Relaxed structures from a DFT study of Mn on Ga's site at the threading edge (a-type) dislocation in GaN (P63mc)

They can include metastable forms and reference structures, such as a clean host or a free molecule. Learned potentials proposed many of the starting structures, and made any amorphous part.

The defect in the dipole's cell (Ga339MnN340, charge +2, net moment 4 μB), relaxed in r2SCAN:
680
Lattice="27.1054 0 -0.0001 1.511 27.6512 -0.0001 0 0 10.3674" pbc="T T T"
Ga 2.554 1.928 0
Ga 9.427 1.94 0
Ga 4.122 4.722 0.005
Ga 7.865 4.741 0.005
Ga 1.945 7.349 0.003
Ga 10.043 7.4 0.002
Ga 17.972 9.803 0.002
Ga 21.073 9.767 0.004
Ga 24.165 9.846 0.004
Ga 14.91 9.944 0.001
Ga 27.192 10.045 0.004
Ga 11.897 10.133 0.001
Ga 3.007 10.381 0
Ga 8.974 10.423 -0.001
Ga 19.518 12.536 0.007
Ga 22.58 12.557 0.009
Ga 16.496 12.691 0.003
Ga 25.587 12.764 0.005
Ga 13.503 12.899 0
Ga 1.442 13.061 0.001
Ga 10.53 13.13 0
Ga 4.449 13.276 0.001
Ga 7.517 13.297 0.001
Ga 21.039 15.248 0.012
Ga 18.052 15.416 0.006
Ga 24.015 15.465 0.009
Ga 15.081 15.666 0.002
Ga 26.979 15.769 0.003
Ga 12.083 15.868 0.001
Ga 2.893 15.98 0.002
Ga 9.05 16.022 0.001
Ga 5.969 16.064 0.001
Ga 22.412 18.14 0.013
Ga 16.737 18.419 0.007
Ga 25.328 18.481 0.004
Ga 13.706 18.608 0.003
Ga 1.267 18.687 0.001
Ga 4.376 18.8 0
Ga 7.509 18.82 0
Ga 10.629 18.751 0.001
Ga 18.87 21.115 0
Ga 17.528 23.898 0.001
Ga 15.941 26.661 0
Ga 12.555 26.836 -0.001
N 17.976 9.813 1.947
N 21.078 9.775 1.948
N 24.173 9.856 1.948
N 14.904 9.956 1.948
N 11.874 10.146 1.947
N 27.212 10.055 1.947
N 3.035 10.379 1.931
N 8.941 10.422 1.93
N 5.987 10.658 1.907
N 19.527 12.556 1.942
N 22.574 12.577 1.944
N 16.506 12.708 1.944
N 25.577 12.782 1.945
N 13.51 12.919 1.945
N 1.433 13.07 1.94
N 10.534 13.14 1.939
N 4.435 13.3 1.932
N 7.527 13.322 1.932
N 21.042 15.282 1.934
N 18.058 15.435 1.94
N 24.005 15.489 1.943
N 15.091 15.69 1.946
N 26.966 15.785 1.944
N 12.093 15.884 1.943
N 2.88 15.995 1.94
N 9.061 16.037 1.94
N 5.968 16.075 1.94
N 19.609 18.106 1.921
N 16.716 18.444 1.945
N 25.35 18.492 1.942
N 13.699 18.624 1.945
N 1.275 18.698 1.942
N 4.379 18.804 1.943
N 7.512 18.824 1.944
N 10.63 18.76 1.944
N 18.728 21.122 1.949
N 23.38 21.156 1.878
N 26.555 21.34 1.943
N 2.668 21.483 1.949
N 19.52 1.531 1.961
N 16.191 1.587 1.963
N 22.857 1.573 1.962
N 12.818 1.743 1.964
N 26.248 1.721 1.963
N 2.559 1.907 1.968
N 9.421 1.923 1.968
N 5.994 2.084 1.976
N 17.88 4.278 1.958
N 21.165 4.263 1.958
N 24.474 4.333 1.96
N 14.583 4.371 1.96
N 0.732 4.491 1.964
N 11.24 4.533 1.965
N 4.169 4.707 1.977
N 7.815 4.727 1.977
N 19.523 7.007 1.953
N 22.736 7.028 1.954
N 16.319 7.073 1.954
N 25.96 7.142 1.956
N 13.114 7.213 1.956
N 2.101 7.358 1.962
N 9.881 7.411 1.962
N 5.213 7.798 1.967
N 6.778 7.81 1.967
N 22.444 18.185 1.959
N 15.539 21.295 1.951
N 12.335 21.445 1.952
N 9.121 21.537 1.951
N 5.897 21.551 1.95
N 21.03 23.647 1.976
N 17.53 23.869 1.968
N 24.536 23.882 1.965
N 14.147 24.057 1.96
N 27.946 24.076 1.957
N 4.195 24.22 1.957
N 10.814 24.207 1.959
N 7.508 24.266 1.958
N 19.35 26.462 1.967
N 22.712 26.461 1.966
N 15.945 26.631 1.964
N 26.133 26.628 1.962
N 2.439 26.81 1.961
N 12.557 26.811 1.963
N 5.83 26.964 1.965
N 9.181 26.964 1.965
Ga 19.992 19.86 2.55
Ga 17.848 0.677 2.589
Ga 21.191 0.676 2.588
Ga 14.474 0.823 2.59
Ga 24.581 0.819 2.59
Ga 0.885 0.995 2.592
Ga 11.087 0.999 2.592
Ga 4.307 1.164 2.591
Ga 7.682 1.165 2.591
Ga 16.216 3.437 2.59
Ga 19.519 3.381 2.59
Ga 22.829 3.421 2.59
Ga 12.883 3.583 2.591
Ga 26.182 3.559 2.591
Ga 2.48 3.744 2.596
Ga 9.501 3.763 2.596
Ga 5.995 3.956 2.598
Ga 17.906 6.121 2.591
Ga 21.134 6.104 2.592
Ga 14.684 6.214 2.591
Ga 24.374 6.172 2.591
Ga 0.528 6.324 2.588
Ga 11.449 6.372 2.587
Ga 3.823 6.525 2.589
Ga 8.169 6.547 2.59
Ga 19.518 8.844 2.595
Ga 16.4 8.914 2.595
Ga 22.65 8.863 2.596
Ga 25.758 8.977 2.597
Ga 13.323 9.057 2.595
Ga 1.698 9.186 2.598
Ga 10.293 9.247 2.596
Ga 4.61 9.559 2.579
Ga 7.379 9.577 2.578
Ga 17.977 11.643 2.597
Ga 21.057 11.599 2.599
Ga 24.132 11.684 2.599
Ga 14.945 11.799 2.594
Ga 27.149 11.899 2.595
Ga 11.948 12.001 2.592
Ga 3.006 12.206 2.592
Ga 8.975 12.251 2.591
Ga 5.988 12.422 2.59
Ga 19.509 14.364 2.601
Ga 22.576 14.383 2.606
Ga 16.501 14.539 2.594
Ga 25.577 14.612 2.596
Ga 13.528 14.769 2.592
Ga 1.435 14.903 2.593
Ga 10.533 14.976 2.591
Ga 4.445 15.109 2.593
Ga 7.509 15.131 2.592
Ga 21.032 17.052 2.61
Ga 18.063 17.247 2.594
Ga 24.009 17.291 2.604
Ga 15.14 17.535 2.594
Ga 26.936 17.619 2.594
Ga 12.123 17.723 2.591
Ga 2.858 17.819 2.591
Ga 5.952 17.898 2.59
Ga 9.057 17.863 2.59
Ga 17.033 20.262 2.585
Ga 25.074 20.31 2.569
Ga 13.882 20.454 2.585
Ga 28.214 20.52 2.583
Ga 4.304 20.632 2.586
Ga 10.702 20.591 2.586
Ga 7.507 20.654 2.587
Ga 19.178 22.925 2.597
Ga 22.872 22.947 2.58
Ga 15.77 23.12 2.588
Ga 26.31 23.16 2.582
Ga 2.559 23.312 2.585
Ga 12.439 23.278 2.587
Ga 5.864 23.384 2.587
Ga 9.147 23.371 2.587
Ga 21.029 25.559 2.586
Ga 17.603 25.715 2.588
Ga 24.464 25.729 2.586
Ga 14.209 25.893 2.589
Ga 27.882 25.91 2.588
Ga 10.839 26.048 2.589
Ga 4.166 26.059 2.588
Ga 7.506 26.107 2.589
Mn 22.383 19.872 2.761
N 17.909 6.126 4.545
N 21.13 6.112 4.545
N 14.701 6.216 4.544
N 24.356 6.18 4.544
N 0.465 6.319 4.541
N 11.514 6.361 4.54
N 3.628 6.5 4.534
N 8.366 6.521 4.535
N 19.515 8.84 4.54
N 16.398 8.903 4.538
N 22.647 8.86 4.54
N 13.332 9.04 4.537
N 25.75 8.965 4.538
N 1.678 9.165 4.536
N 10.317 9.222 4.536
N 4.562 9.557 4.505
N 7.431 9.576 4.505
N 17.965 11.626 4.536
N 21.057 11.589 4.538
N 24.144 11.669 4.537
N 14.934 11.779 4.536
N 27.163 11.879 4.536
N 11.937 11.976 4.537
N 3.01 12.194 4.525
N 8.972 12.238 4.525
N 5.989 12.394 4.512
N 19.497 14.34 4.531
N 22.589 14.364 4.536
N 16.49 14.521 4.533
N 25.59 14.595 4.534
N 13.516 14.746 4.536
N 1.444 14.889 4.532
N 10.522 14.96 4.533
N 4.451 15.092 4.527
N 7.501 15.114 4.528
N 21.027 16.997 4.519
N 18.075 17.234 4.521
N 23.983 17.284 4.53
N 15.15 17.518 4.538
N 26.914 17.611 4.537
N 12.123 17.71 4.538
N 2.851 17.81 4.534
N 5.947 17.891 4.534
N 9.051 17.853 4.535
N 20.207 19.831 4.534
N 17.139 20.25 4.542
N 24.925 20.303 4.534
N 13.913 20.451 4.545
N 28.17 20.521 4.541
N 4.29 20.637 4.542
N 10.709 20.592 4.543
N 7.503 20.658 4.542
N 26.292 23.17 4.55
N 2.551 23.33 4.548
N 5.861 23.401 4.548
N 9.146 23.386 4.549
N 17.845 0.698 4.556
N 21.195 0.698 4.555
N 14.47 0.85 4.554
N 24.584 0.851 4.553
N 0.888 1.03 4.556
N 11.083 1.03 4.557
N 4.313 1.203 4.562
N 7.675 1.203 4.562
N 19.518 3.397 4.551
N 22.83 3.442 4.551
N 16.215 3.454 4.551
N 12.884 3.603 4.553
N 26.18 3.584 4.552
N 2.478 3.772 4.562
N 9.503 3.787 4.562
N 5.995 4.026 4.577
N 21.756 19.819 4.565
N 19.211 22.932 4.567
N 22.851 22.947 4.556
N 15.788 23.129 4.556
N 12.443 23.293 4.551
N 21.03 25.576 4.563
N 17.605 25.738 4.556
N 24.463 25.754 4.552
N 14.209 25.919 4.554
N 27.88 25.939 4.552
N 4.168 26.09 4.554
N 7.505 26.133 4.553
N 10.835 26.076 4.555
Ga 16.187 1.614 5.181
Ga 19.519 1.555 5.18
Ga 22.858 1.603 5.181
Ga 12.819 1.766 5.182
Ga 26.246 1.751 5.182
Ga 2.556 1.93 5.182
Ga 9.425 1.943 5.182
Ga 5.995 2.108 5.183
Ga 17.88 4.292 5.18
Ga 21.161 4.279 5.18
Ga 14.59 4.384 5.179
Ga 24.465 4.35 5.18
Ga 0.71 4.5 5.181
Ga 11.262 4.537 5.18
Ga 4.131 4.712 5.193
Ga 7.856 4.73 5.194
Ga 19.521 7.01 5.182
Ga 22.721 7.031 5.182
Ga 16.33 7.073 5.18
Ga 25.915 7.142 5.181
Ga 13.161 7.209 5.178
Ga 1.944 7.347 5.182
Ga 10.044 7.399 5.181
Ga 4.797 7.804 5.173
Ga 7.197 7.824 5.174
Ga 17.971 9.801 5.186
Ga 21.074 9.765 5.188
Ga 24.168 9.844 5.188
Ga 14.907 9.942 5.184
Ga 27.197 10.043 5.187
Ga 11.894 10.132 5.185
Ga 3.005 10.39 5.185
Ga 8.977 10.434 5.184
Ga 5.99 10.626 5.183
Ga 19.516 12.531 5.192
Ga 22.581 12.553 5.195
Ga 16.493 12.688 5.186
Ga 25.59 12.761 5.188
Ga 13.5 12.897 5.184
Ga 1.443 13.061 5.185
Ga 10.529 13.131 5.183
Ga 4.448 13.286 5.186
Ga 7.519 13.307 5.186
Ga 21.033 15.232 5.206
Ga 18.046 15.408 5.192
Ga 24.021 15.453 5.199
Ga 15.078 15.664 5.186
Ga 26.98 15.767 5.188
Ga 12.082 15.867 5.185
Ga 2.892 15.982 5.186
Ga 9.05 16.025 5.185
Ga 5.969 16.067 5.184
Ga 19.625 18.061 5.209
Ga 22.409 18.057 5.237
Ga 16.729 18.416 5.193
Ga 25.325 18.474 5.196
Ga 13.703 18.608 5.187
Ga 1.267 18.687 5.186
Ga 4.375 18.801 5.184
Ga 7.508 18.821 5.183
Ga 10.627 18.752 5.185
Ga 18.819 21.12 5.191
Ga 23.246 21.156 5.203
Ga 15.575 21.289 5.182
Ga 26.505 21.34 5.18
Ga 12.344 21.449 5.181
Ga 2.653 21.491 5.18
Ga 9.121 21.543 5.181
Ga 5.892 21.559 5.18
Ga 21.022 23.705 5.193
Ga 17.523 23.902 5.189
Ga 24.547 23.922 5.183
Ga 14.144 24.078 5.183
Ga 27.948 24.104 5.181
Ga 4.196 24.242 5.18
Ga 10.81 24.226 5.181
Ga 7.507 24.283 5.181
Ga 19.343 26.497 5.181
Ga 22.717 26.498 5.181
Ga 15.94 26.662 5.183
Ga 26.138 26.666 5.182
Ga 2.442 26.841 5.182
Ga 12.554 26.837 5.183
Ga 5.834 26.988 5.181
Ga 9.177 26.987 5.182
N 19.52 1.532 7.145
N 16.191 1.588 7.147
N 22.857 1.574 7.146
N 12.817 1.745 7.147
N 26.249 1.723 7.146
N 2.559 1.906 7.149
N 17.88 4.278 7.142
N 21.165 4.263 7.142
N 24.474 4.333 7.143
N 14.583 4.371 7.144
N 0.732 4.492 7.149
N 11.239 4.534 7.149
N 19.523 7.007 7.137
N 22.736 7.028 7.137
N 16.319 7.073 7.137
N 25.961 7.142 7.138
N 13.113 7.212 7.138
N 2.101 7.359 7.136
N 9.882 7.413 7.136
N 5.207 7.796 7.12
N 6.785 7.808 7.121
N 17.975 9.813 7.131
N 21.078 9.775 7.131
N 24.173 9.855 7.131
N 14.902 9.954 7.131
N 11.873 10.145 7.13
N 27.214 10.052 7.129
N 3.036 10.378 7.111
N 8.941 10.422 7.111
N 5.987 10.655 7.096
N 19.526 12.556 7.127
N 22.574 12.577 7.128
N 16.503 12.704 7.127
N 25.582 12.775 7.127
N 13.508 12.917 7.129
N 1.434 13.069 7.123
N 10.533 13.139 7.122
N 4.436 13.298 7.116
N 7.526 13.32 7.116
N 21.037 15.287 7.123
N 18.048 15.426 7.124
N 24.02 15.472 7.13
N 15.086 15.686 7.129
N 26.97 15.783 7.128
N 12.09 15.883 7.126
N 2.883 15.994 7.124
N 9.059 16.036 7.124
N 5.969 16.074 7.123
N 19.576 18.1 7.113
N 22.484 18.116 7.126
N 16.699 18.442 7.13
N 25.356 18.495 7.13
N 13.689 18.623 7.129
N 1.279 18.697 7.126
N 4.38 18.804 7.127
N 7.511 18.824 7.128
N 10.626 18.76 7.128
N 18.592 21.153 7.116
N 23.456 21.17 7.115
N 15.499 21.299 7.134
N 26.571 21.341 7.128
N 12.321 21.448 7.134
N 2.673 21.483 7.132
N 9.117 21.537 7.134
N 5.897 21.551 7.134
N 24.55 23.898 7.145
N 14.14 24.061 7.144
N 27.95 24.079 7.141
N 4.196 24.221 7.141
N 10.811 24.209 7.142
N 7.507 24.267 7.142
N 15.942 26.636 7.147
N 26.137 26.634 7.145
N 2.44 26.811 7.145
N 12.556 26.813 7.146
N 5.83 26.964 7.148
N 9.18 26.965 7.149
N 9.421 1.923 7.15
N 5.994 2.085 7.159
N 4.169 4.704 7.162
N 7.815 4.724 7.163
N 21.029 23.641 7.163
N 17.517 23.885 7.152
N 19.349 26.462 7.151
N 22.712 26.461 7.151
Ga 19.905 19.928 7.684
Ga 22.134 19.945 7.676
Ga 17.849 0.677 7.772
Ga 21.191 0.675 7.772
Ga 14.472 0.826 7.775
Ga 24.582 0.822 7.774
Ga 0.885 0.995 7.776
Ga 11.087 0.999 7.776
Ga 4.306 1.164 7.775
Ga 7.682 1.166 7.776
Ga 16.216 3.438 7.774
Ga 19.519 3.381 7.774
Ga 22.829 3.421 7.774
Ga 12.883 3.584 7.776
Ga 26.182 3.559 7.776
Ga 2.477 3.739 7.784
Ga 9.504 3.758 7.784
Ga 5.995 3.954 7.791
Ga 17.906 6.121 7.775
Ga 21.134 6.105 7.775
Ga 14.684 6.215 7.775
Ga 24.373 6.173 7.776
Ga 0.524 6.325 7.778
Ga 11.452 6.372 7.777
Ga 3.796 6.509 7.791
Ga 8.196 6.532 7.791
Ga 19.518 8.844 7.779
Ga 16.399 8.913 7.779
Ga 22.65 8.864 7.78
Ga 25.757 8.977 7.782
Ga 13.323 9.056 7.78
Ga 1.698 9.186 7.787
Ga 10.294 9.248 7.785
Ga 4.606 9.573 7.793
Ga 7.383 9.592 7.792
Ga 17.976 11.642 7.781
Ga 21.056 11.6 7.783
Ga 24.132 11.684 7.783
Ga 14.944 11.797 7.778
Ga 27.151 11.896 7.78
Ga 11.947 12 7.777
Ga 3.005 12.207 7.78
Ga 8.976 12.252 7.779
Ga 5.988 12.423 7.783
Ga 19.507 14.366 7.785
Ga 22.576 14.387 7.788
Ga 16.496 14.534 7.779
Ga 25.584 14.603 7.782
Ga 13.524 14.767 7.776
Ga 1.438 14.902 7.777
Ga 10.531 14.975 7.776
Ga 4.446 15.108 7.779
Ga 7.508 15.13 7.778
Ga 21.033 17.075 7.79
Ga 18.05 17.24 7.781
Ga 24.018 17.283 7.795
Ga 15.129 17.532 7.777
Ga 26.939 17.619 7.776
Ga 12.117 17.722 7.775
Ga 2.86 17.818 7.776
Ga 5.953 17.897 7.775
Ga 9.054 17.862 7.775
Ga 16.983 20.264 7.78
Ga 25.083 20.311 7.774
Ga 13.862 20.455 7.771
Ga 28.221 20.521 7.769
Ga 4.306 20.632 7.77
Ga 10.695 20.591 7.771
Ga 7.506 20.654 7.771
Ga 19.158 22.919 7.775
Ga 22.896 22.946 7.767
Ga 15.763 23.121 7.768
Ga 26.314 23.16 7.765
Ga 2.56 23.313 7.768
Ga 12.435 23.279 7.77
Ga 5.864 23.384 7.77
Ga 9.146 23.371 7.771
Ga 21.029 25.554 7.769
Ga 17.599 25.722 7.773
Ga 24.469 25.733 7.771
Ga 14.207 25.896 7.773
Ga 27.883 25.911 7.772
Ga 10.838 26.049 7.773
Ga 4.166 26.06 7.772
Ga 7.506 26.108 7.772
N 17.845 0.699 9.74
N 21.195 0.699 9.739
N 14.471 0.85 9.738
N 24.583 0.85 9.737
N 0.886 1.028 9.74
N 11.084 1.027 9.741
N 4.312 1.202 9.746
N 7.675 1.202 9.746
N 19.518 3.397 9.734
N 22.829 3.442 9.735
N 16.215 3.454 9.735
N 12.886 3.602 9.737
N 26.178 3.582 9.736
N 2.472 3.764 9.747
N 9.509 3.779 9.747
N 17.91 6.126 9.728
N 21.129 6.112 9.728
N 14.705 6.216 9.727
N 24.352 6.18 9.728
N 0.454 6.322 9.727
N 11.527 6.364 9.727
N 3.57 6.491 9.713
N 8.428 6.512 9.713
N 19.516 8.841 9.723
N 16.401 8.905 9.722
N 22.645 8.86 9.723
N 13.337 9.041 9.721
N 25.745 8.966 9.722
N 1.666 9.165 9.721
N 10.328 9.222 9.721
N 4.541 9.539 9.696
N 7.451 9.556 9.696
N 17.968 11.629 9.72
N 21.057 11.591 9.722
N 24.142 11.671 9.721
N 14.937 11.782 9.72
N 27.159 11.881 9.721
N 11.941 11.978 9.721
N 3.005 12.194 9.711
N 8.977 12.236 9.711
N 5.989 12.377 9.701
N 19.502 14.346 9.716
N 22.589 14.366 9.718
N 16.495 14.526 9.718
N 25.587 14.599 9.721
N 13.519 14.748 9.721
N 1.443 14.89 9.716
N 10.524 14.96 9.717
N 4.452 15.087 9.712
N 7.5 15.109 9.712
N 21.049 17.014 9.708
N 18.089 17.243 9.711
N 23.979 17.294 9.728
N 15.156 17.52 9.723
N 26.916 17.611 9.719
N 12.125 17.71 9.722
N 2.852 17.809 9.719
N 5.948 17.889 9.719
N 9.052 17.852 9.72
N 20.25 19.854 9.732
N 21.811 19.868 9.714
N 17.152 20.254 9.74
N 24.922 20.305 9.728
N 13.917 20.452 9.732
N 28.169 20.522 9.728
N 4.29 20.636 9.726
N 10.71 20.591 9.728
N 7.504 20.657 9.726
N 19.212 22.937 9.747
N 22.848 22.965 9.733
N 15.789 23.129 9.738
N 26.289 23.171 9.734
N 2.55 23.33 9.732
N 12.444 23.292 9.735
N 5.861 23.4 9.732
N 9.147 23.386 9.732
N 21.029 25.583 9.746
N 17.605 25.739 9.742
N 24.463 25.753 9.739
N 14.209 25.918 9.738
N 27.879 25.938 9.736
N 4.168 26.089 9.738
N 7.505 26.132 9.737
N 10.835 26.075 9.739
N 5.995 4.024 9.764
Ga 4.881 7.718 10.284
Ga 7.114 7.735 10.284
Ga 23.185 21.142 10.333
Ga 16.187 1.614 10.364
Ga 19.519 1.556 10.364
Ga 22.859 1.603 10.364
Ga 26.246 1.75 10.365
Ga 12.82 1.766 10.366
Ga 5.995 2.11 10.366
Ga 17.88 4.292 10.364
Ga 21.161 4.279 10.364
Ga 14.591 4.384 10.363
Ga 24.464 4.35 10.363
Ga 0.709 4.502 10.363
Ga 11.264 4.54 10.362
Ga 19.521 7.011 10.365
Ga 22.72 7.032 10.365
Ga 16.332 7.074 10.364
Ga 25.91 7.143 10.364
Ga 13.166 7.209 10.362
Ga 5.99 10.588 10.357
Ga 19.648 18.091 10.365
Ga 15.585 21.29 10.365
Ga 26.492 21.338 10.356
Ga 12.346 21.449 10.366
Ga 2.651 21.491 10.363
Ga 9.121 21.543 10.365
Ga 5.892 21.559 10.364
Ga 21.026 23.711 10.362
Ga 24.538 23.914 10.364
Ga 14.146 24.077 10.366
Ga 27.945 24.102 10.363
Ga 4.196 24.241 10.364
Ga 10.811 24.225 10.365
Ga 7.507 24.282 10.364
Ga 19.343 26.498 10.364
Ga 22.717 26.499 10.362
Ga 26.137 26.664 10.365
Ga 2.441 26.839 10.365
Ga 5.834 26.987 10.365
Ga 9.177 26.986 10.365
